Relaxed structures: Mg on CdTe(110)

The contact is strained to fit the semiconductor's face, in one or more orientations, and the learned potential PET-MAD chose the terminations. DFT then relaxed each cell, with the semiconductor's middle held.

A periodic cell with two interfaces (Cd30Mg63Te37), relaxed in r2SCAN:
130
Lattice="4.6391 6.5606 0 -9.2781 6.5606 0 0.7725 1.0658 41.9665" pbc="T T T"
Cd 0 0 0
Te -2.32 1.64 0
Cd -4.639 6.561 0
Cd 0 6.561 0
Te -6.959 8.201 0
Te -2.32 8.201 0
Cd -2.32 3.28 2.32
Cd 2.32 3.28 2.32
Te -4.639 4.92 2.32
Te 0 4.92 2.32
Cd -2.319 9.841 2.32
Te -4.639 11.481 2.32
Cd -4.639 6.561 4.639
Cd 0 6.561 4.639
Cd 4.639 6.561 4.639
Te -6.959 8.201 4.639
Te -2.319 8.201 4.639
Te 2.32 8.201 4.639
Cd 2.33 3.343 6.89
Te -4.61 4.914 6.93
Te -0.005 4.937 6.943
Cd -2.323 9.899 6.896
Cd -2.305 3.243 7.018
Te -4.641 11.541 6.976
Te -6.93 8.211 9.133
Cd -4.609 6.568 9.249
Cd 0.064 6.624 9.238
Te -2.3 8.226 9.151
Cd 4.592 6.684 9.28
Te 2.311 8.338 9.456
Mg -2.305 10.07 11.226
Mg 2.375 3.405 11.269
Te 0.023 4.906 11.519
Te -4.6 4.988 11.619
Te -4.637 11.589 11.63
Mg -2.308 3.256 11.979
Te -6.848 8.179 13.407
Te -2.348 8.383 13.406
Mg 0 6.596 13.845
Mg -4.507 6.505 14.168
Mg -4.63 13.037 14.187
Mg 0.286 3.236 14.521
Cd 2.382 8.237 14.454
Mg -4.694 9.844 14.452
Mg -0.14 9.879 14.499
Cd -2.249 4.699 14.883
Mg 1.628 5.905 16.454
Mg -6.899 6.507 16.79
Mg -1.508 7.053 16.891
Mg -0.533 1.197 16.965
Mg -4.11 5.278 16.997
Mg -4.718 11.327 16.952
Mg 2.07 2.98 17.126
Mg 1.099 8.869 17.114
Mg -1.901 10.038 17.089
Mg -4.394 8.271 17.151
Mg -0.833 4.142 17.277
Mg 3.247 5.971 19.491
Mg 0.294 7.086 19.515
Mg -5.187 6.577 19.634
Mg -8.11 7.762 19.592
Mg -1.778 2.372 19.695
Mg 0.784 4.162 19.747
Mg -2.253 5.377 19.651
Mg -2.599 8.334 19.669
Mg -5.548 9.568 19.73
Mg -0.098 10.124 19.715
Mg -3.047 11.342 19.661
Mg 1.973 2.822 22.234
Mg -1.051 4.068 22.209
Mg 1.556 5.845 22.196
Mg -3.976 5.252 22.275
Mg -6.893 6.439 22.257
Mg -1.419 7.048 22.31
Mg 4.041 7.664 22.296
Mg -4.341 8.233 22.259
Mg 1.107 8.822 22.31
Mg -1.861 10.012 22.325
Mg -4.787 11.243 22.286
Mg 0.755 4.09 24.67
Mg -5.624 9.527 24.75
Mg -2.176 5.323 24.92
Mg -5.158 6.586 24.89
Mg 0.391 7.058 24.864
Mg -8.115 7.679 24.908
Mg -0.049 10.112 24.936
Mg 3.269 5.949 24.979
Mg -2.582 8.291 25.036
Mg -3.077 11.266 25.011
Mg -1.721 2.383 25.216
Mg -0.301 5.068 27.334
Mg -4.533 8.539 27.425
Cd -1.806 9.981 27.424
Mg -6.865 6.315 27.536
Te 2.609 4.144 27.64
Mg -3.92 5.262 27.558
Mg 0.628 8.449 27.553
Te -1.412 2.5 28.479
Mg -1.987 7.399 28.777
Mg 3.154 6.344 29.269
Mg -6.518 8.622 29.713
Mg -1.471 10.806 30.096
Te 0.465 6.306 30.304
Te -3.525 12.826 30.341
Te -3.714 5.818 30.622
Mg -1.448 4.222 30.689
Te -6.119 9.443 32.473
Te -1.573 9.406 32.603
Cd -8.319 7.69 32.85
Cd -3.868 7.732 32.753
Cd 0.687 7.716 32.757
Te -1.482 2.589 32.891
Cd 3.088 4.357 34.982
Te -3.866 6.021 35.025
Te 0.769 5.992 35.014
Cd -1.51 10.897 34.999
Cd -1.559 4.387 35.055
Te -3.836 12.513 35.057
Te -1.547 2.706 37.327
Cd -8.506 7.626 37.327
Cd -3.867 7.626 37.327
Cd 0.773 7.626 37.327
Te -6.186 9.267 37.327
Te -1.547 9.267 37.327
Cd -1.547 4.346 39.647
Cd 3.092 4.346 39.647
Te -3.867 5.986 39.647
Te 0.773 5.986 39.647
Cd -1.547 10.907 39.647
Te -3.867 12.547 39.647

A periodic cell with two interfaces (Cd33Mg65Te40), relaxed in r2SCAN:
138
Lattice="4.6391 6.5606 0 -9.2781 6.5606 0 -4.2647 4.7669 45.4659" pbc="T T T"
Cd 0 0 0
Te -2.32 1.64 0
Cd -4.639 6.561 0
Cd 0 6.561 0
Te -6.959 8.201 0
Te -2.32 8.201 0
Cd -2.32 3.28 2.32
Te -4.639 4.921 2.32
Te 0 4.92 2.32
Cd -6.959 9.841 2.32
Cd -2.32 9.841 2.32
Te -4.639 11.481 2.32
Cd -4.639 6.561 4.639
Cd 0 6.561 4.639
Te -6.959 8.201 4.639
Te -2.319 8.201 4.639
Te 2.32 8.201 4.639
Cd -4.639 13.121 4.639
Te -4.63 4.908 6.917
Cd -2.308 9.849 6.949
Cd -6.971 9.878 6.934
Te -4.636 11.486 6.929
Cd -2.319 3.252 6.99
Te -0.016 4.929 6.996
Cd -4.643 6.596 9.181
Te -2.28 8.149 9.2
Te -6.976 8.211 9.23
Cd -4.716 13.24 9.162
Cd 0.001 6.462 9.417
Te 2.233 8.241 9.355
Te -4.525 11.452 11.325
Te -4.624 5.063 11.527
Cd -2.169 9.837 11.455
Cd -6.911 9.909 11.468
Cd -2.367 3.198 11.826
Te -0.017 4.849 11.788
Mg -5.416 6.376 13.923
Te -1.776 8.384 13.852
Mg -5.41 11.95 13.882
Te 2.453 7.829 13.998
Mg -0.031 6.185 14.326
Te -6.302 9.142 14.292
Te -3.239 5.044 15.093
Te -3.087 12.05 15.411
Mg 0.324 9.121 15.645
Mg -3.729 9.186 15.714
Mg -7.709 10.094 16.705
Mg -10.429 8.467 16.958
Mg -1.255 4.977 17.137
Cd 1.289 6.491 17.318
Cd -4.183 6.544 17.426
Mg -5.087 12.057 17.573
Mg -1.485 7.957 17.775
Mg -1.96 10.923 17.806
Mg -4.605 9.038 18.792
Mg 0.951 9.625 18.876
Mg -7.804 7.929 19.114
Mg -7.039 10.913 19.609
Mg -2.617 5.918 19.765
Mg -9.984 10.147 19.757
Mg -5.533 6.037 19.986
Mg -6.069 13.753 20.005
Mg 0.15 6.833 20.174
Mg -3.818 11.624 20.363
Mg -1.802 9.276 20.5
Mg -5.656 9.576 21.919
Mg -3.66 7.337 22.124
Mg -8.682 8.99 22.277
Mg -4.52 4.35 22.416
Mg -1.486 4.953 22.392
Mg 2.159 8.569 22.495
Mg -7.864 12.135 22.474
Mg -6.638 6.644 22.68
Mg -4.981 12.569 23.04
Mg -0.832 7.888 23.127
Mg -2.861 10.225 23.3
Mg -7.032 10.55 24.704
Mg -2.97 5.941 24.832
Mg -4.932 8.291 24.793
Mg -10.062 9.912 25.011
Mg 0.785 9.468 25.241
Mg -8.026 7.568 25.282
Mg -6.412 13.518 25.506
Mg -5.874 5.265 25.573
Mg -0.056 6.262 25.594
Mg -4.234 11.187 25.983
Mg -2.078 8.711 26.201
Mg -6.411 9.303 27.269
Mg -2.256 4.64 27.517
Mg -4.311 7.002 27.742
Mg -9.518 8.601 27.944
Mg -8.024 14.481 27.879
Mg -7.314 6.332 28.405
Mg -8.625 11.481 28.359
Mg -0.479 10.446 28.496
Mg -5.713 12.165 28.568
Mg -3.653 9.886 28.798
Mg -1.553 7.415 29.092
Cd -11.672 9.601 29.967
Mg -6.923 9.215 30.07
Mg -7.839 13.391 30.775
Mg -4.886 14.198 30.863
Mg -4.14 8.263 31.207
Mg -9.357 10.755 31.411
Mg -4.029 4.739 31.553
Te -6.376 6.518 31.601
Mg -5.653 11.373 31.696
Te -1.833 6.638 31.895
Mg -6.628 14.456 33.615
Te -4.348 9.799 33.844
Te 0.467 9.732 33.917
Mg -6.598 8.053 33.957
Te -8.977 9.541 33.965
Mg -1.906 8.32 34.107
Te -6.65 12.992 36.087
Cd -4.218 4.796 36.223
Te -6.575 6.405 36.211
Te -1.941 6.493 36.224
Cd -8.948 11.321 36.194
Cd -4.315 11.421 36.265
Cd -6.606 8.055 38.511
Cd -1.933 8.085 38.549
Te -8.93 9.68 38.519
Te -4.28 9.695 38.512
Cd -6.595 14.566 38.46
Te -8.882 16.257 38.527
Cd -4.265 4.767 40.827
Te -6.584 6.407 40.827
Cd -8.904 11.328 40.827
Cd -4.265 11.328 40.827
Te -11.223 12.968 40.827
Te -6.584 12.968 40.827
Cd -6.584 8.047 43.146
Cd -1.945 8.047 43.146
Te -8.904 9.687 43.146
Te -4.265 9.687 43.146
Cd -6.584 14.608 43.146
Te -8.904 16.248 43.146
